Relaxed surfaces of NbO2Br (Ama2)

Miller indices refer to the conventional cell with roughly a = 3.8 Å, b = 20.6 Å, c = 3.9 Å. A slab's termination, or an adsorbate's site, needn't be the most stable one. Unless it was free, the lattice is the bulk crystal's, which may come from another functional.

A (010) slab (4 Br, 4 Nb and 8 O atoms), relaxed in r2SCAN+rVV10:
16
Lattice="3.8318 0 0 0 3.9238 0 0 0 32.616" pbc="T T F"
Br 2.874 0.061 7.39
Nb 2.874 3.75 9.822
O 2.874 1.964 9.867
O 0.958 0.013 10.326
O 2.874 0.013 12.007
O 0.958 1.965 12.466
Nb 0.958 3.75 12.51
Br 0.958 0.06 14.942
Br 2.874 2.022 17.674
Nb 2.874 1.788 20.106
O 2.874 0.003 20.15
O 0.958 1.974 20.609
O 2.874 1.975 22.29
O 0.958 0.002 22.749
Nb 0.958 1.788 22.794
Br 0.958 2.023 25.226

A (010) slab (6 Br, 6 Nb and 12 O atoms), relaxed in r2SCAN+rVV10 with the first 8 atoms held:
24
Lattice="3.8318 0 0 0 3.9238 0 0 0 42.8998" pbc="T T F"
Br 2.874 2.022 17.674
Nb 2.874 1.788 20.106
O 2.874 0.003 20.15
O 0.958 1.975 20.609
O 2.874 1.975 22.29
O 0.958 0.003 22.75
Nb 0.958 1.788 22.794
Br 0.958 2.022 25.226
Br 2.874 0.061 7.39
Nb 2.874 3.75 9.822
O 2.874 1.964 9.867
O 0.958 0.013 10.326
O 2.874 0.013 12.007
O 0.958 1.965 12.466
Nb 0.958 3.75 12.51
Br 0.958 0.06 14.942
Br 2.874 0.06 27.958
O 2.874 1.965 30.434
Nb 2.874 3.75 30.39
O 0.958 0.013 30.893
O 2.874 0.013 32.574
O 0.958 1.964 33.033
Nb 0.958 3.75 33.078
Br 0.958 0.061 35.51
